Relaxed structures from a DFT study of Hf on Ta's site at the stacking fault on (0001) in TaSi2 (P6222)

They can include metastable forms and reference structures, such as a clean host or a free molecule. Learned potentials proposed many of the starting structures, and made any amorphous part.

A guest at one site (HfSi96Ta47), relaxed in r2SCAN:
144
Lattice="9.5525 0 0 -4.7762 8.2727 0 -1.1941 2.0682 26.3505" pbc="T T T"
Si 1.135 0.655 1.039
Si 5.91 0.655 1.039
Ta -1.194 2.069 1.039
Ta 3.582 2.069 1.039
Si 1.254 3.482 1.039
Si 6.03 3.482 1.039
Si -1.254 4.791 1.039
Si 3.522 4.792 1.039
Ta -3.582 6.205 1.039
Ta 1.194 6.205 1.039
Si -1.135 7.619 1.039
Si 3.642 7.618 1.039
Si 0 1.31 3.224
Si 4.776 1.31 3.223
Si 2.389 2.826 3.224
Si 7.165 2.826 3.224
Ta 0 4.136 3.223
Ta 4.776 4.136 3.223
Si -2.389 5.446 3.224
Si 2.388 5.446 3.224
Si 0 6.963 3.223
Si 4.777 6.963 3.224
Ta -2.388 8.272 3.223
Ta 2.388 8.273 3.223
Si 3.64 0.655 5.409
Si 8.416 0.654 5.41
Ta 1.193 2.069 5.405
Ta 5.969 2.068 5.405
Si -1.253 3.482 5.409
Si 3.523 3.483 5.409
Si 1.252 4.791 5.409
Si 6.028 4.792 5.409
Ta -1.195 6.205 5.405
Ta 3.581 6.205 5.405
Si -3.642 7.619 5.41
Si 1.135 7.619 5.409
Si 1.132 0.659 7.595
Si 5.909 0.658 7.593
Ta -1.194 2.067 7.595
Ta 3.583 2.07 7.595
Si 1.255 3.477 7.593
Si 6.032 3.478 7.592
Si -1.257 4.795 7.592
Si 3.52 4.796 7.593
Ta -3.583 6.206 7.595
Ta 1.192 6.204 7.595
Si -1.135 7.614 7.593
Si 3.643 7.614 7.595
Si 0.003 1.287 9.78
Si 4.776 1.286 9.772
Si 2.384 2.844 9.776
Si 7.163 2.848 9.776
Ta -0.005 4.137 9.781
Ta 4.78 4.135 9.781
Si -2.389 5.424 9.775
Si 2.39 5.428 9.775
Si -0.002 6.986 9.773
Si 4.771 6.985 9.782
Ta -2.389 8.267 9.788
Ta 2.388 8.277 9.787
Ta 1.192 2.074 11.935
Ta 5.975 2.055 11.925
Ta -1.201 6.213 11.925
Ta 3.582 6.194 11.935
Si -1.209 3.345 11.978
Si 3.588 3.344 11.957
Si 1.188 4.926 11.957
Si 5.985 4.924 11.978
Si -3.594 7.477 11.987
Si 1.182 7.483 11.979
Si -1.182 9.058 11.979
Si 3.594 9.064 11.987
Si 2.39 1.322 14.223
Si 7.164 1.356 14.222
Si -0.031 2.77 14.222
Si 4.788 2.771 14.224
Ta -2.387 4.135 14.209
Hf 2.389 4.134 14.201
Si -0.011 5.498 14.223
Si 4.808 5.499 14.221
Si -2.387 6.913 14.223
Si 2.388 6.947 14.223
Ta -4.776 8.271 14.208
Ta 0.001 8.271 14.206
Si -3.604 7.502 16.445
Si 3.607 9.044 16.445
Ta 1.197 2.075 16.493
Ta 5.978 2.06 16.501
Si -1.221 3.373 16.454
Si 3.571 3.373 16.471
Si 1.208 4.899 16.47
Si 6 4.899 16.453
Ta -1.198 6.213 16.501
Ta 3.582 6.197 16.493
Si 1.171 7.509 16.453
Si -1.168 9.036 16.453
Si 2.455 2.728 18.65
Si 7.232 2.728 18.649
Si -2.455 5.547 18.649
Si 2.322 5.546 18.65
Si 4.842 6.863 18.645
Ta -2.388 8.271 18.647
Ta 2.388 8.275 18.647
Si -4.841 9.684 18.645
Ta -0.004 4.137 18.652
Ta 4.779 4.137 18.652
Si 0.07 6.864 18.651
Si -0.068 9.683 18.651
Si -0.057 2.72 20.833
Si 4.719 2.721 20.834
Ta -2.387 4.137 20.837
Ta 2.389 4.137 20.838
Si 0.058 5.554 20.834
Si 4.834 5.555 20.833
Si -2.445 6.856 20.832
Si 2.332 6.858 20.832
Ta -4.776 8.274 20.833
Ta 0.001 8.273 20.837
Si -2.33 9.689 20.832
Si 2.446 9.691 20.832
Ta 1.195 2.069 23.023
Ta 5.971 2.068 23.023
Si -1.193 3.379 23.02
Si 3.583 3.379 23.021
Si 1.194 4.895 23.021
Si 5.97 4.895 23.02
Ta -1.194 6.206 23.023
Ta 3.582 6.205 23.023
Si -3.582 7.516 23.019
Si 1.196 7.516 23.02
Si -1.195 9.031 23.02
Si 3.582 9.031 23.019
Si 2.447 2.725 25.205
Si 7.224 2.725 25.206
Ta -0.001 4.138 25.206
Ta 4.775 4.138 25.206
Si -2.448 5.55 25.205
Si 2.329 5.55 25.206
Si 0.059 6.861 25.205
Si 4.835 6.861 25.205
Ta -2.389 8.274 25.205
Ta 2.388 8.274 25.205
Si -4.836 9.686 25.205
Si -0.06 9.686 25.206

A guest at one site (HfSi96Ta47), relaxed in r2SCAN:
144
Lattice="9.5525 0 0 -4.7762 8.2727 0 -1.1941 2.0682 26.3505" pbc="T T T"
Si 1.135 0.655 1.036
Si 5.91 0.655 1.036
Ta -1.194 2.069 1.037
Ta 3.582 2.069 1.036
Si 1.254 3.482 1.036
Si 6.03 3.482 1.036
Si -1.254 4.792 1.036
Si 3.522 4.792 1.036
Ta -3.582 6.206 1.037
Ta 1.194 6.205 1.037
Si -1.135 7.618 1.036
Si 3.642 7.618 1.036
Si -0.001 1.31 3.222
Si 4.775 1.31 3.222
Si 2.389 2.826 3.222
Si 7.165 2.827 3.222
Ta 0 4.136 3.221
Ta 4.776 4.137 3.221
Si -2.388 5.447 3.223
Si 2.387 5.446 3.222
Si 0 6.962 3.223
Si 4.777 6.963 3.222
Ta -2.388 8.273 3.221
Ta 2.388 8.272 3.221
Si 3.64 0.653 5.408
Si 8.417 0.654 5.406
Ta 1.193 2.069 5.403
Ta 5.969 2.069 5.404
Si -1.253 3.484 5.408
Si 3.522 3.483 5.406
Si 1.253 4.791 5.408
Si 6.028 4.791 5.408
Ta -1.195 6.205 5.407
Ta 3.581 6.205 5.403
Si -3.642 7.619 5.408
Si 1.135 7.619 5.408
Si 1.134 0.66 7.595
Si 5.91 0.658 7.593
Ta 3.587 2.07 7.59
Ta 8.353 2.067 7.59
Si 1.254 3.476 7.595
Si 6.029 3.478 7.593
Si -1.254 4.795 7.599
Si 3.521 4.797 7.593
Ta -3.583 6.205 7.595
Ta 1.194 6.205 7.596
Si -1.136 7.614 7.599
Si 3.643 7.613 7.594
Si -0.009 1.3 9.763
Si 4.779 1.285 9.775
Si 2.395 2.835 9.764
Si 7.159 2.851 9.776
Ta -0.003 4.133 9.794
Ta 4.78 4.142 9.788
Si -2.388 5.422 9.78
Si 2.388 5.425 9.777
Si -0.002 6.986 9.781
Si 4.776 6.983 9.778
Ta -2.386 8.276 9.794
Ta 2.383 8.266 9.788
Ta 5.969 2.066 11.933
Ta -1.195 6.202 11.939
Ta 3.581 6.203 11.932
Hf 1.193 2.067 11.961
Si -1.228 3.344 11.992
Si 3.593 3.345 11.99
Si 1.205 4.946 11.991
Si 5.983 4.923 11.989
Si -3.593 7.46 11.991
Si 1.182 7.483 11.989
Si -1.16 9.062 11.992
Si 3.572 9.061 11.99
Si 7.161 1.353 14.23
Si 4.781 2.78 14.23
Ta 2.393 4.138 14.211
Ta 7.158 4.14 14.22
Si -0.002 5.49 14.228
Si 4.783 5.484 14.221
Si -2.385 6.916 14.229
Si 2.383 6.922 14.222
Ta 0.007 8.266 14.22
Ta 4.773 8.267 14.211
Si 2.42 1.336 14.252
Si -0.031 2.797 14.253
Si 3.56 3.368 16.446
Si 1.218 4.902 16.445
Si 5.993 4.905 16.45
Si -3.604 7.507 16.445
Si 3.606 9.04 16.445
Ta 1.196 2.068 16.502
Ta 5.972 2.068 16.503
Si -1.22 3.371 16.451
Ta -1.193 6.204 16.499
Ta 3.584 6.204 16.489
Si 1.173 7.504 16.45
Si -1.166 9.038 16.45
Si 2.46 2.728 18.645
Si 7.234 2.727 18.649
Ta 0.001 4.137 18.64
Ta 4.777 4.136 18.643
Si -2.458 5.547 18.646
Si 2.322 5.547 18.643
Si 0.071 6.863 18.646
Si 4.844 6.863 18.643
Ta -2.39 8.273 18.64
Ta 2.386 8.274 18.643
Si -4.848 9.682 18.645
Si -0.068 9.683 18.649
Si -0.055 2.721 20.827
Si 4.72 2.721 20.829
Ta -2.388 4.138 20.833
Ta 2.388 4.137 20.832
Si 0.057 5.552 20.828
Si 4.833 5.554 20.828
Si -2.444 6.858 20.828
Si 2.333 6.856 20.827
Ta -4.775 8.273 20.832
Ta 0.001 8.273 20.833
Si -2.331 9.689 20.827
Si 2.446 9.689 20.829
Ta 1.194 2.069 23.019
Ta 5.971 2.069 23.02
Si -1.193 3.379 23.017
Si 3.582 3.378 23.017
Si 1.194 4.895 23.017
Si 5.97 4.896 23.017
Ta -1.194 6.205 23.019
Ta 3.582 6.205 23.02
Si -3.582 7.515 23.017
Si 1.195 7.514 23.017
Si -1.194 9.031 23.017
Si 3.583 9.032 23.017
Si 2.447 2.725 25.202
Si 7.224 2.725 25.203
Ta -0.001 4.138 25.203
Ta 4.775 4.138 25.202
Si 2.328 5.55 25.202
Si -2.447 5.55 25.202
Si 0.059 6.861 25.202
Si 4.836 6.861 25.202
Ta -2.389 8.274 25.203
Ta 2.387 8.274 25.202
Si -4.835 9.687 25.202
Si -0.06 9.686 25.203

A guest at one site (HfSi96Ta47), relaxed in r2SCAN:
144
Lattice="9.5525 0 0 -4.7762 8.2727 0 -1.1941 2.0682 26.3505" pbc="T T T"
Si 1.135 0.655 1.035
Si 5.911 0.656 1.035
Ta -1.194 2.069 1.035
Ta 3.582 2.069 1.035
Si 1.254 3.481 1.034
Si 6.03 3.482 1.034
Si -1.254 4.792 1.035
Si 3.522 4.791 1.034
Ta -3.582 6.205 1.035
Ta 1.194 6.205 1.034
Si -1.135 7.618 1.035
Si 3.642 7.618 1.035
Si -0.001 1.308 3.221
Si 4.775 1.31 3.22
Si 2.389 2.826 3.221
Si 7.165 2.827 3.219
Ta 0 4.136 3.218
Ta 4.776 4.136 3.217
Si -2.389 5.446 3.221
Si 2.387 5.446 3.219
Si 0.001 6.964 3.221
Si 4.777 6.963 3.22
Ta -2.388 8.273 3.221
Ta 2.388 8.273 3.219
Si 3.639 0.655 5.409
Si 8.417 0.654 5.407
Ta 1.191 2.068 5.401
Ta 5.971 2.067 5.398
Si -1.253 3.483 5.405
Si 3.524 3.481 5.406
Si 1.252 4.791 5.404
Si 6.028 4.793 5.405
Ta -1.193 6.206 5.401
Ta 3.579 6.207 5.398
Si -3.641 7.619 5.409
Si 1.135 7.62 5.407
Si 1.133 0.659 7.599
Si 5.912 0.66 7.594
Ta -1.187 2.066 7.59
Ta 3.583 2.071 7.597
Si 1.247 3.474 7.593
Si 6.033 3.47 7.579
Si -1.249 4.798 7.593
Si 3.518 4.804 7.579
Ta 1.186 6.208 7.591
Ta 5.969 6.203 7.597
Si -1.135 7.614 7.599
Si 3.639 7.613 7.594
Si -0.002 1.288 9.781
Si 4.777 1.274 9.783
Si 2.366 2.845 9.782
Si 7.181 2.846 9.781
Ta -0.001 4.136 9.797
Hf 4.775 4.136 9.802
Si -2.369 5.427 9.78
Si 2.37 5.425 9.779
Si 0 6.983 9.782
Si 4.774 6.998 9.784
Ta -2.389 8.272 9.803
Ta 2.388 8.273 9.795
Ta 1.189 2.062 11.945
Ta 5.973 2.07 11.942
Ta -1.191 6.207 11.945
Ta 3.577 6.198 11.942
Si -1.2 3.342 11.997
Si 3.559 3.35 12.021
Si 1.201 4.928 11.997
Si 5.993 4.919 12.02
Si -3.593 7.48 11.995
Si 1.185 7.478 11.99
Si -1.184 9.062 11.995
Si 3.592 9.064 11.99
Si 2.391 1.349 14.232
Si 7.168 1.347 14.225
Si -0.002 2.781 14.23
Si 4.775 2.782 14.229
Ta -2.383 4.135 14.222
Ta 2.385 4.134 14.222
Si 0.004 5.488 14.23
Si 4.778 5.487 14.228
Si -2.39 6.92 14.233
Si 2.386 6.923 14.226
Ta -4.773 8.273 14.215
Ta -0.002 8.268 14.216
Si 3.56 3.368 16.449
Si 1.218 4.904 16.449
Si 5.994 4.905 16.448
Si -3.605 7.506 16.448
Si 1.172 7.505 16.447
Si -1.169 9.039 16.448
Si 3.607 9.04 16.446
Ta 1.196 2.066 16.498
Ta 5.973 2.067 16.495
Si -1.216 3.368 16.45
Ta -1.193 6.206 16.498
Ta 3.583 6.205 16.495
Si 2.458 2.727 18.645
Si 7.234 2.728 18.645
Ta 0 4.137 18.642
Ta 4.776 4.137 18.641
Si -2.457 5.546 18.645
Si 2.32 5.546 18.644
Si 0.071 6.863 18.645
Si 4.846 6.863 18.645
Ta -2.388 8.273 18.642
Ta 2.388 8.273 18.641
Si -4.846 9.683 18.645
Si -0.068 9.683 18.645
Si -0.056 2.721 20.827
Si 4.72 2.721 20.827
Ta -2.388 4.137 20.831
Ta 2.389 4.137 20.831
Si 0.057 5.553 20.827
Si 4.833 5.553 20.827
Si -2.444 6.857 20.827
Si 2.332 6.858 20.827
Ta -4.776 8.273 20.831
Ta 0.001 8.274 20.831
Si -2.331 9.689 20.827
Si 2.445 9.689 20.827
Ta 1.194 2.069 23.018
Ta 5.97 2.068 23.018
Si -1.194 3.379 23.015
Si 3.583 3.378 23.015
Si 1.194 4.895 23.015
Si 5.97 4.895 23.015
Ta -1.194 6.205 23.018
Ta 3.582 6.205 23.018
Si -3.582 7.515 23.015
Si 1.195 7.515 23.015
Si -1.194 9.032 23.015
Si 3.582 9.032 23.015
Si 2.447 2.725 25.201
Si 7.223 2.724 25.201
Ta -0.001 4.138 25.2
Ta 4.775 4.138 25.201
Si -2.448 5.55 25.201
Si 2.329 5.55 25.201
Si 0.059 6.861 25.201
Si 4.835 6.861 25.201
Ta -2.389 8.274 25.201
Ta 2.387 8.274 25.201
Si -4.836 9.687 25.201
Si -0.059 9.687 25.201

A guest at one site (HfSi96Ta47), relaxed in r2SCAN:
144
Lattice="9.5525 0 0 -4.7762 8.2727 0 -1.1941 2.0682 26.3505" pbc="T T T"
Si 1.117 0.645 1.039
Si 5.921 0.643 1.04
Ta -1.194 2.069 1.041
Hf 3.582 2.069 1.039
Si 1.243 3.494 1.04
Si 6.047 3.492 1.038
Si -1.253 4.791 1.039
Si 3.517 4.807 1.037
Ta -3.582 6.205 1.036
Ta 1.194 6.205 1.039
Si -1.129 7.603 1.037
Si 3.642 7.618 1.039
Si -0.003 1.313 3.234
Si 7.167 2.823 3.234
Ta -0.006 4.142 3.234
Ta 4.775 4.133 3.229
Si -2.389 5.447 3.228
Si 2.387 5.454 3.234
Si 0.001 6.954 3.234
Si 4.777 6.962 3.228
Ta -2.388 8.275 3.229
Ta 2.394 8.266 3.234
Si 4.787 1.312 3.253
Si 2.378 2.824 3.253
Si 3.639 0.654 5.422
Si 8.416 0.655 5.419
Ta 1.189 2.069 5.422
Ta 5.973 2.068 5.422
Si -1.253 3.482 5.42
Si 3.524 3.483 5.422
Si 1.252 4.792 5.421
Si 6.028 4.792 5.417
Ta -1.194 6.203 5.418
Ta 3.581 6.207 5.418
Si -3.641 7.618 5.417
Si 1.135 7.618 5.422
Si 1.133 0.657 7.607
Si 5.909 0.659 7.608
Ta -1.194 2.069 7.609
Ta 3.582 2.069 7.61
Si 1.254 3.478 7.608
Si 6.03 3.479 7.607
Si -1.256 4.794 7.605
Si 3.521 4.796 7.606
Ta -3.583 6.205 7.606
Ta 1.193 6.205 7.609
Si -1.134 7.613 7.606
Si 3.642 7.615 7.606
Si 0 1.286 9.787
Si 4.776 1.286 9.788
Si 2.386 2.849 9.79
Si 7.162 2.849 9.789
Ta -0.001 4.137 9.802
Ta 4.775 4.136 9.802
Si -2.389 5.423 9.787
Si 2.388 5.423 9.788
Si -0.002 6.985 9.789
Si 4.775 6.985 9.788
Ta -2.389 8.273 9.802
Ta 2.388 8.272 9.802
Ta 1.193 2.066 11.939
Ta 5.969 2.066 11.939
Ta -1.195 6.202 11.939
Ta 3.581 6.202 11.938
Si -1.205 3.341 11.991
Si 3.571 3.341 11.991
Si 1.205 4.928 11.991
Si 5.981 4.928 11.991
Si -3.593 7.477 11.991
Si 1.183 7.477 11.991
Si -1.183 9.065 11.991
Si 3.593 9.065 11.991
Si 2.392 1.351 14.223
Si 7.168 1.351 14.222
Si -0.003 2.782 14.223
Si 4.774 2.782 14.223
Ta -2.388 4.134 14.206
Ta 2.389 4.134 14.206
Si 0.004 5.487 14.222
Si 4.78 5.487 14.222
Si -2.391 6.919 14.223
Si 2.386 6.918 14.223
Ta -4.775 8.271 14.206
Ta 0.001 8.271 14.206
Si -1.217 3.369 16.441
Si 3.559 3.37 16.441
Si 1.219 4.903 16.44
Si 5.995 4.903 16.44
Si -3.605 7.506 16.441
Si 1.171 7.506 16.44
Si -1.169 9.04 16.44
Si 3.607 9.039 16.44
Ta 1.196 2.068 16.488
Ta 5.972 2.068 16.488
Ta -1.192 6.204 16.487
Ta 3.584 6.204 16.487
Si 2.458 2.727 18.636
Si 7.234 2.727 18.638
Ta 0 4.137 18.633
Ta 4.776 4.137 18.633
Si -2.456 5.547 18.638
Si 2.32 5.548 18.636
Si 0.069 6.863 18.637
Si 4.846 6.863 18.637
Ta -2.388 8.273 18.633
Ta 2.387 8.274 18.633
Si -4.844 9.683 18.637
Si -0.068 9.684 18.637
Si -0.057 2.722 20.819
Si 4.721 2.721 20.819
Ta -2.387 4.137 20.825
Ta 2.389 4.137 20.822
Si 0.057 5.553 20.819
Si 4.835 5.552 20.819
Si -2.445 6.858 20.82
Si 2.332 6.857 20.818
Ta -4.776 8.273 20.823
Ta 0.001 8.273 20.823
Si -2.33 9.689 20.818
Si 2.447 9.689 20.82
Ta 1.193 2.065 23.006
Ta 5.972 2.067 23.01
Si -1.193 3.379 23.012
Si 3.584 3.38 23.007
Si 1.193 4.894 23.007
Si 5.97 4.895 23.012
Ta -1.195 6.207 23.01
Ta 3.584 6.208 23.006
Si -3.582 7.515 23.009
Si 1.194 7.516 23.007
Si -1.194 9.031 23.007
Si 3.583 9.031 23.009
Si 2.44 2.717 25.176
Si 7.223 2.725 25.201
Ta 0.002 4.137 25.199
Ta 4.773 4.138 25.199
Si -2.447 5.549 25.201
Si 2.336 5.558 25.176
Si 0.052 6.866 25.195
Si 4.834 6.865 25.195
Ta -2.387 8.266 25.194
Ta 2.385 8.282 25.194
Si -4.834 9.683 25.195
Si -0.053 9.682 25.195

A guest at one site (HfSi96Ta47), relaxed in r2SCAN:
144
Lattice="9.5525 0 0 -4.7762 8.2727 0 -1.1941 2.0682 26.3505" pbc="T T T"
Si 1.135 0.656 1.04
Ta 3.586 2.07 1.042
Ta 8.356 2.068 1.043
Si 1.253 3.482 1.04
Si -1.247 4.796 1.046
Si 3.524 4.795 1.046
Ta -3.58 6.214 1.048
Ta 1.192 6.197 1.048
Si -1.141 7.614 1.046
Si 3.64 7.615 1.046
Si 5.918 0.647 1.065
Si 6.023 3.49 1.065
Si -0.001 1.31 3.229
Si 4.774 1.311 3.234
Si 2.389 2.826 3.229
Si 7.166 2.825 3.234
Ta 0.001 4.138 3.233
Ta 4.775 4.139 3.238
Si -2.388 5.447 3.234
Si 2.388 5.446 3.232
Si 0 6.962 3.234
Si 4.776 6.962 3.232
Ta -2.39 8.271 3.233
Ta 2.389 8.269 3.238
Si 3.64 0.655 5.419
Si 8.418 0.655 5.42
Ta 1.193 2.069 5.413
Ta 5.969 2.069 5.417
Si -1.253 3.482 5.419
Si 3.521 3.481 5.42
Si 1.254 4.791 5.419
Si 6.029 4.791 5.421
Ta -1.195 6.205 5.416
Ta 3.581 6.205 5.415
Si -3.643 7.618 5.419
Si 1.134 7.619 5.421
Si 1.133 0.66 7.603
Si 5.91 0.659 7.605
Ta -1.194 2.069 7.606
Ta 3.582 2.069 7.607
Si 1.253 3.477 7.604
Si 6.03 3.477 7.605
Si -1.254 4.795 7.604
Si 3.522 4.796 7.604
Ta -3.582 6.205 7.607
Ta 1.193 6.204 7.607
Si -1.135 7.614 7.605
Si 3.641 7.614 7.604
Si 0 1.286 9.786
Si 4.776 1.286 9.786
Si 2.386 2.85 9.787
Si 7.163 2.849 9.787
Ta -0.001 4.136 9.8
Ta 4.776 4.136 9.8
Si -2.389 5.422 9.786
Si 2.388 5.423 9.786
Si -0.002 6.986 9.787
Si 4.774 6.985 9.787
Ta -2.389 8.272 9.8
Ta 2.388 8.273 9.8
Ta 1.193 2.066 11.937
Ta 5.969 2.066 11.937
Ta -1.195 6.202 11.937
Ta 3.581 6.202 11.937
Si -1.205 3.341 11.989
Si 3.571 3.341 11.989
Si 1.205 4.929 11.989
Si 5.981 4.928 11.989
Si -3.593 7.477 11.989
Si 1.183 7.477 11.989
Si -1.183 9.065 11.989
Si 3.593 9.065 11.989
Si 2.392 1.351 14.221
Si 7.167 1.351 14.221
Si -0.002 2.782 14.221
Si 4.774 2.782 14.221
Ta -2.387 4.135 14.204
Ta 2.389 4.134 14.204
Si 0.003 5.487 14.221
Si 4.779 5.487 14.22
Si -2.391 6.918 14.221
Si 2.386 6.918 14.221
Ta -4.775 8.271 14.204
Ta 0.001 8.271 14.204
Si -1.217 3.37 16.439
Si 3.559 3.37 16.438
Si 1.219 4.903 16.438
Si 5.996 4.903 16.437
Si -3.606 7.507 16.439
Si 1.171 7.506 16.44
Si -1.168 9.039 16.438
Si 3.607 9.039 16.439
Ta 1.195 2.068 16.485
Ta 5.972 2.068 16.486
Ta -1.192 6.205 16.485
Ta 3.584 6.204 16.485
Si 2.458 2.726 18.633
Si 7.234 2.725 18.635
Ta 0 4.137 18.632
Ta 4.776 4.137 18.63
Si -2.457 5.548 18.633
Si 2.32 5.549 18.635
Si 0.07 6.862 18.636
Si 4.846 6.864 18.635
Ta -2.389 8.273 18.631
Ta 2.388 8.274 18.634
Si -4.845 9.685 18.636
Si -0.068 9.683 18.635
Si -0.056 2.721 20.819
Si 4.722 2.721 20.817
Ta -2.384 4.138 20.816
Ta 2.385 4.137 20.816
Si 0.057 5.553 20.819
Si 4.832 5.553 20.817
Si -2.443 6.858 20.817
Si 2.333 6.858 20.822
Ta -4.775 8.276 20.821
Ta 0 8.271 20.821
Si -2.331 9.688 20.817
Si 2.445 9.689 20.822
Ta 1.188 2.063 23.01
Ta 5.97 2.071 23.014
Si -1.191 3.382 23.007
Si 3.572 3.381 22.988
Si 1.192 4.892 23.007
Si 5.981 4.893 22.988
Ta -1.188 6.211 23.01
Ta 3.583 6.202 23.014
Si -3.581 7.523 23.007
Si 1.195 7.516 23.013
Si -1.194 9.023 23.008
Si 3.582 9.031 23.013
Si 2.437 2.712 25.202
Si 7.24 2.715 25.203
Ta -0.001 4.138 25.2
Hf 4.775 4.138 25.203
Si -2.437 5.562 25.202
Si 2.312 5.56 25.203
Si 0.059 6.861 25.203
Si 4.841 6.877 25.204
Ta -2.389 8.274 25.203
Ta 2.388 8.274 25.205
Si -4.835 9.686 25.203
Si -0.065 9.671 25.204
